Relaxed structures: Pt3B

In Pt3B, one B atom in 8 was replaced by C or N. All runs used one cell of 32 atoms, in which the atoms and the lattice relaxed.

Pt3B (P2221), relaxed in HSE06:
{"group": "P222_1", "cell": {"a": 3.799, "b": 7.254, "c": 3.96}, "sites": [["B", "2c", 0, 0.2166, 0.75], ["Pt", "2a", 0.2603, 0, 0], ["Pt", "2c", 0, 0.3477, 0.25], ["Pt", "2d", 0.5, 0.3522, 0.75]]}

C substituting for B in Pt3B (P2221), 1 in 8, relaxed in r2SCAN:
32
Lattice="-0.0112 0 -7.9385 -0.0056 -7.2604 -3.9693 -7.6466 0 -3.9802" pbc="T T T"
B -7.652 -5.693 -14.897
B -3.836 -5.692 -10.921
Pt -5.751 -4.725 -10.911
Pt -1.921 -4.725 -10.931
Pt -3.836 -2.53 -10.921
Pt -6.645 -0.004 -9.929
Pt -0.013 -4.757 -8.931
Pt -3.814 -4.72 -8.938
Pt -5.748 -2.566 -8.939
Pt -1.9 -2.535 -8.937
B -3.843 -1.58 -8.938
Pt -4.815 -7.251 -7.955
Pt -4.835 -0.003 -7.934
Pt -0.988 -0.012 -7.945
B -3.83 -5.675 -6.952
Pt -5.742 -4.702 -6.959
Pt -7.649 -2.509 -6.952
Pt -3.83 -2.524 -6.952
Pt -0.012 -2.509 -6.951
B -0.02 -5.693 -6.944
Pt -1.919 -4.702 -6.944
Pt -6.672 -0.012 -5.958
Pt -2.825 -0.003 -5.969
Pt -2.845 -7.251 -5.948
Pt -3.847 -4.72 -4.965
Pt -0.007 -4.724 -4.962
Pt -1.913 -2.566 -4.964
Pt -5.761 -2.535 -4.966
B -3.818 -1.58 -4.965
B -0.007 -1.577 -4.962
Pt -1.016 -0.004 -3.975
C -0.001 -1.57 -0.992

C substituting for B in Pt3B (P2221), 1 in 8, relaxed in PBEsol:
32
Lattice="-0.0114 0 -7.9049 -0.0057 -7.1909 -3.9524 -7.6246 0 -3.9636" pbc="T T T"
B -7.632 -5.636 -14.835
B -3.825 -5.632 -10.875
Pt -5.735 -4.669 -10.865
Pt -1.915 -4.669 -10.885
Pt -3.825 -2.506 -10.875
Pt -6.619 -0.003 -9.886
Pt -3.802 -4.671 -8.901
Pt -0.013 -4.709 -8.893
Pt -5.733 -2.549 -8.901
Pt -1.895 -2.522 -8.9
B -3.832 -1.567 -8.9
Pt -4.807 -7.18 -7.922
Pt -4.83 -0.003 -7.899
Pt -0.991 -0.017 -7.914
B -3.819 -5.616 -6.922
B -0.019 -5.636 -6.914
Pt -5.725 -4.647 -6.93
Pt -1.914 -4.647 -6.914
Pt -7.628 -2.487 -6.918
Pt -3.819 -2.502 -6.922
Pt -0.011 -2.487 -6.927
Pt -2.831 -7.18 -5.922
Pt -6.648 -0.017 -5.931
Pt -2.809 -0.003 -5.946
Pt -3.836 -4.671 -4.944
Pt -0.007 -4.678 -4.941
Pt -5.744 -2.522 -4.945
Pt -1.906 -2.549 -4.943
B -3.807 -1.567 -4.945
B -0.007 -1.563 -4.941
Pt -1.02 -0.003 -3.958
C -0.001 -1.562 -0.988

C substituting for B in Pt3B (P2221), 1 in 8, relaxed in HSE06:
32
Lattice="-0.0109 0 -7.9399 -0.0055 -7.2453 -3.97 -7.5779 0 -3.9807" pbc="T T T"
B -7.582 -5.684 -14.9
B -3.801 -5.68 -10.923
Pt -5.7 -4.716 -10.912
Pt -1.902 -4.716 -10.933
Pt -3.801 -2.523 -10.923
Pt -6.587 -0.004 -9.929
Pt -3.777 -4.708 -8.941
Pt -0.012 -4.749 -8.932
Pt -5.694 -2.558 -8.941
Pt -1.872 -2.526 -8.94
B -3.806 -1.576 -8.939
Pt -4.768 -7.235 -7.958
Pt -4.789 -0.003 -7.934
Pt -0.973 -0.017 -7.947
B -3.796 -5.663 -6.953
Pt -5.69 -4.692 -6.961
Pt -7.579 -2.504 -6.957
Pt -3.796 -2.519 -6.953
B -0.02 -5.684 -6.945
Pt -1.902 -4.692 -6.944
Pt -0.013 -2.504 -6.948
Pt -6.618 -0.017 -5.959
Pt -2.803 -0.003 -5.971
Pt -2.824 -7.235 -5.948
Pt -3.814 -4.708 -4.965
Pt -0.007 -4.717 -4.962
Pt -1.898 -2.558 -4.964
Pt -5.72 -2.526 -4.965
B -3.786 -1.576 -4.967
B -0.007 -1.572 -4.962
Pt -1.004 -0.004 -3.976
C -0.001 -1.566 -0.992

N substituting for B in Pt3B (P2221), 1 in 8, relaxed in r2SCAN:
32
Lattice="-0.0079 0 -7.9509 -0.0039 -7.2505 -3.9755 -7.6615 0 -3.9832" pbc="T T T"
B -7.66 -5.674 -14.907
Pt -0.999 -7.231 -11.904
Pt -1.927 -4.723 -10.953
B -3.84 -5.685 -10.936
Pt -5.752 -4.723 -10.92
Pt -3.84 -2.532 -10.936
Pt -6.681 -7.231 -9.969
Pt -6.655 -0.013 -9.946
Pt -5.738 -2.568 -8.954
Pt -3.808 -4.717 -8.945
Pt -0.009 -4.741 -8.945
Pt -1.911 -2.522 -8.945
B -3.847 -1.59 -8.949
Pt -4.819 -7.244 -7.976
Pt -4.837 -0.007 -7.95
B -3.836 -5.672 -6.961
B -0.019 -5.674 -6.966
Pt -5.755 -4.704 -6.967
Pt -1.917 -4.704 -6.955
Pt -7.651 -2.514 -6.998
Pt -3.836 -2.532 -6.961
Pt -0.02 -2.514 -6.924
Pt -2.834 -0.007 -5.972
Pt -2.852 -7.244 -5.946
Pt -3.863 -4.717 -4.977
Pt -0.005 -4.706 -4.969
Pt -1.934 -2.568 -4.968
Pt -5.76 -2.522 -4.977
B -3.824 -1.59 -4.973
B -0.005 -1.588 -4.969
Pt -1.017 -0.013 -3.976
N -0.001 -1.538 -0.994

N substituting for B in Pt3B (P2221), 1 in 8, relaxed in PBEsol:
32
Lattice="-0.0087 0 -7.92 -0.0043 -7.1818 -3.96 -7.6341 0 -3.9685" pbc="T T T"
B -7.635 -5.619 -14.852
Pt -1 -7.173 -11.861
B -3.827 -5.625 -10.894
Pt -5.734 -4.667 -10.878
Pt -1.919 -4.667 -10.91
Pt -3.827 -2.507 -10.894
Pt -6.654 -7.173 -9.928
Pt -6.623 -0.01 -9.908
Pt -3.794 -4.667 -8.912
Pt -0.01 -4.695 -8.91
Pt -5.722 -2.55 -8.919
Pt -1.901 -2.511 -8.913
B -3.833 -1.577 -8.914
Pt -4.808 -7.173 -7.947
Pt -4.829 -0.006 -7.916
Pt -7.625 -2.494 -6.966
B -3.822 -5.613 -6.934
B -0.019 -5.619 -6.937
Pt -5.734 -4.649 -6.942
Pt -1.911 -4.649 -6.926
Pt -3.822 -2.507 -6.934
Pt -0.02 -2.494 -6.903
Pt -2.816 -0.006 -5.952
Pt -2.837 -7.173 -5.922
Pt -3.851 -4.667 -4.957
Pt -0.005 -4.666 -4.95
Pt -5.744 -2.511 -4.956
B -3.812 -1.577 -4.955
B -0.005 -1.572 -4.95
Pt -1.923 -2.55 -4.949
Pt -1.022 -0.01 -3.961
N -0.001 -1.53 -0.99

N substituting for B in Pt3B (P2221), 1 in 8, relaxed in HSE06:
32
Lattice="-0.0104 0 -7.9875 -0.0052 -7.2336 -3.9937 -7.5625 0 -4.004" pbc="T T T"
B -7.56 -5.665 -14.978
Pt -0.974 -7.228 -11.953
B -3.793 -5.674 -10.988
Pt -5.683 -4.717 -10.967
Pt -1.903 -4.717 -11.009
Pt -3.793 -2.523 -10.988
Pt -6.612 -7.228 -10.023
Pt -6.566 -0.009 -9.987
Pt -3.75 -4.697 -8.989
Pt -0.012 -4.738 -8.986
Pt -5.653 -2.559 -8.998
Pt -1.844 -2.507 -8.994
B -3.786 -1.588 -8.989
Pt -4.756 -7.223 -8.018
Pt -4.771 -0.007 -7.986
Pt -7.55 -2.517 -7.062
B -3.788 -5.659 -6.994
B -0.026 -5.665 -6.997
Pt -5.68 -4.69 -7.006
Pt -1.896 -4.69 -6.982
Pt -3.788 -2.522 -6.994
Pt -0.025 -2.517 -6.926
Pt -2.819 -7.223 -5.97
Pt -2.805 -0.007 -6.002
Pt -3.826 -4.697 -5
Pt -0.006 -4.705 -4.992
Pt -1.923 -2.559 -4.99
Pt -5.731 -2.507 -4.994
B -3.79 -1.588 -5
B -0.006 -1.58 -4.992
Pt -1.009 -0.009 -4.002
N -0.001 -1.521 -0.998
